Relaxed crystal structures

MgC20N2F28 (P-1), relaxed in r2SCAN+rVV10:
{"group": "P-1", "cell": {"a": 6.591, "b": 9.763, "c": 10.278, "alpha": 63.59, "beta": 87.55, "gamma": 75.67}, "sites": [["Mg", "1a", 0, 0, 0], ["C", "2i", 0.1168, 0.839, 0.2966], ["C", "2i", 0.1262, 0.13, 0.693], ["C", "2i", 0.1812, 0.9954, 0.2631], ["C", "2i", 0.2281, 0.7107, 0.4467], ["C", "2i", 0.2805, 0.5257, 0.2299], ["C", "2i", 0.3124, 0.6774, 0.1794], ["C", "2i", 0.3471, 0.4241, 0.8939], ["C", "2i", 0.3838, 0.5727, 0.8404], ["C", "2i", 0.4302, 0.4022, 0.2221], ["C", "2i", 0.5034, 0.6968, 0.1177], ["N", "2i", 0.1578, 0.8073, 0.1736], ["F", "2i", 0.1038, 0.1045, 0.1207], ["F", "2i", 0.1013, 0.4964, 0.2862], ["F", "2i", 0.1053, 0.0653, 0.3455], ["F", "2i", 0.1925, 0.256, 0.6662], ["F", "2i", 0.1688, 0.5773, 0.491], ["F", "2i", 0.1716, 0.3983, 0.9588], ["F", "2i", 0.1825, 0.763, 0.548], ["F", "2i", 0.2037, 0.0736, 0.6008], ["F", "2i", 0.2175, 0.0149, 0.8312], ["F", "2i", 0.2426, 0.6902, 0.8514], ["F", "2i", 0.3953, 0.259, 0.2727], ["F", "2i", 0.3873, 0.9737, 0.2651], ["F", "2i", 0.4367, 0.6762, 0.4418], ["F", "2i", 0.4572, 0.1607, 0.9361]]}
